Relaxed structures: Si0.875Sn0.125/Si0.59375Ge0.34375Sn0.0625 on Si0.8125Ge0.1875(001)

Each layer is strained to the substrate's lattice, and an alloy is one quasirandom cell.

Bulk Si0.875Sn0.125, strained in its (001) plane (28 Si and 4 Sn atoms), relaxed in r2SCAN+rVV10:
32
Lattice="7.74 0 0 0 7.74 0 0 0 11.2735" pbc="T T T"
Si 0.022 0.006 0.705
Si 0.041 3.877 0.725
Si 3.85 7.659 0.838
Si 3.836 3.957 0.858
Si 1.898 3.883 2.139
Si 5.846 3.905 2.116
Si 1.897 7.723 2.144
Si 5.845 7.701 2.116
Si 1.82 1.95 3.403
Si 5.921 1.932 3.426
Si 1.915 5.779 3.522
Si 5.826 5.802 3.551
Sn 3.839 1.948 4.883
Si 0.038 1.953 4.874
Si 0.022 5.783 4.896
Si 3.848 5.771 4.91
Si 0.134 7.731 6.178
Si 0.029 3.878 6.284
Si 3.72 7.623 6.316
Si 3.856 3.96 6.421
Sn 5.838 0.064 7.644
Si 5.852 3.824 7.653
Si 1.881 7.696 7.746
Si 1.9 3.905 7.755
Si 1.826 1.931 9.051
Si 5.933 2.061 9.143
Si 1.905 5.802 9.196
Sn 5.804 5.707 9.312
Si 0.032 1.961 10.578
Sn 3.857 1.953 10.58
Si 0.132 5.799 10.698
Si 3.718 5.795 10.716

Bulk Si0.59375Ge0.34375Sn0.0625, strained in its (001) plane (11 Ge, 19 Si and 2 Sn atoms), relaxed in r2SCAN+rVV10:
32
Lattice="7.74 0 0 0 7.74 0 0 0 11.2825" pbc="T T T"
Si 3.904 3.881 0.691
Ge 3.877 7.73 0.716
Si 7.707 3.988 0.796
Si 7.732 7.615 0.831
Ge 1.974 3.92 2.089
Si 5.767 3.89 2.119
Si 1.932 7.687 2.138
Si 5.806 7.716 2.162
Ge 1.966 1.924 3.489
Si 5.771 1.948 3.468
Si 1.964 5.81 3.533
Si 5.773 5.787 3.512
Si 7.735 5.708 4.821
Si 3.901 1.921 4.905
Ge 7.703 2.035 4.853
Si 3.874 5.813 4.882
Ge 3.878 3.892 6.261
Si 7.731 3.906 6.298
Ge 3.883 7.709 6.318
Sn 7.73 7.709 6.368
Ge 1.927 3.9 7.699
Ge 5.813 3.928 7.727
Si 2.049 7.719 7.817
Si 5.693 7.69 7.844
Ge 2.056 1.941 9.122
Ge 5.69 1.937 9.116
Ge 1.948 5.808 9.234
Si 5.79 5.811 9.228
Sn -0.001 1.92 10.637
Si 3.877 1.972 10.62
Si 3.901 5.77 10.608
Si 7.707 5.814 10.621

A superlattice of the two layers (15 Ge, 74 Si and 7 Sn atoms), relaxed in r2SCAN:
96
Lattice="7.74 0 0 0 7.74 0 0 0 33.834" pbc="T T T"
Si 3.892 0.002 0.723
Si 3.897 3.858 0.695
Si 7.72 3.931 0.671
Si 7.727 7.669 0.697
Si 1.923 3.895 1.992
Si 1.924 7.701 2.049
Si 5.826 3.888 2.086
Si 5.827 7.708 2.1
Si 1.816 1.958 3.289
Si 5.932 1.93 3.406
Si 1.956 5.763 3.439
Si 5.793 5.794 3.51
Si 0.064 1.954 4.822
Sn 3.819 1.951 4.82
Si 0.035 5.774 4.811
Si 3.843 5.763 4.889
Si 0.147 7.72 6.123
Si 0.04 3.881 6.237
Si 3.716 7.631 6.277
Si 3.853 3.948 6.389
Sn 5.845 0.062 7.606
Si 5.858 3.823 7.619
Si 1.901 3.904 7.726
Si 1.882 7.692 7.716
Si 1.826 1.931 9.024
Si 5.935 2.061 9.123
Si 1.909 5.798 9.174
Sn 5.802 5.704 9.298
Si 0.039 1.966 10.561
Sn 3.851 1.959 10.572
Si 0.142 5.794 10.686
Si 3.709 5.789 10.717
Si 0.03 0.011 11.959
Si 0.058 3.874 12.004
Si 3.837 7.661 12.109
Si 3.813 3.955 12.156
Si 5.852 3.91 13.375
Si 1.883 7.736 13.433
Si 5.851 7.703 13.358
Si 1.883 3.878 13.488
Si 5.923 1.928 14.666
Si 1.808 1.923 14.77
Si 1.892 5.819 14.848
Si 5.845 5.815 14.799
Sn 3.894 1.936 16.182
Si 7.706 1.928 16.201
Si 3.884 5.807 16.151
Si 7.72 5.816 16.237
Si 7.718 0.006 17.608
Si 7.698 3.868 17.576
Si 3.907 4.003 17.62
Ge 3.88 7.611 17.707
Ge 1.936 3.917 18.955
Si 5.798 3.899 18.995
Si 1.88 7.7 19.019
Si 5.849 7.72 19.057
Ge 1.973 1.931 20.384
Si 5.762 1.957 20.361
Si 1.902 5.811 20.415
Si 5.834 5.788 20.41
Si 3.87 5.816 21.73
Si 3.902 1.923 21.813
Ge 7.701 2.041 21.756
Si 7.738 5.709 21.78
Ge 3.877 3.908 23.158
Si 7.731 3.896 23.232
Ge 3.882 7.697 23.22
Sn 7.73 7.726 23.307
Ge 1.933 3.9 24.626
Ge 5.805 3.93 24.656
Si 2.06 7.719 24.751
Si 5.681 7.688 24.778
Ge 2.066 1.944 26.063
Ge 5.681 1.938 26.059
Ge 1.95 5.804 26.177
Si 5.786 5.808 26.172
Sn 0.002 1.917 27.586
Si 3.876 1.983 27.581
Si 3.901 5.759 27.569
Si 7.706 5.813 27.572
Ge 3.876 7.733 28.945
Si 3.903 3.879 28.968
Si 7.708 3.989 29.04
Si 7.735 7.61 29.078
Ge 1.956 3.923 30.374
Si 5.785 3.889 30.395
Si 1.945 7.683 30.387
Si 5.796 7.716 30.4
Si 5.789 1.928 31.736
Ge 1.953 1.906 31.762
Si 1.973 5.827 31.819
Si 5.768 5.806 31.775
Si 7.724 5.808 33.098
Si 3.907 1.922 33.16
Ge 7.703 1.924 33.182
Si 3.889 5.808 33.196
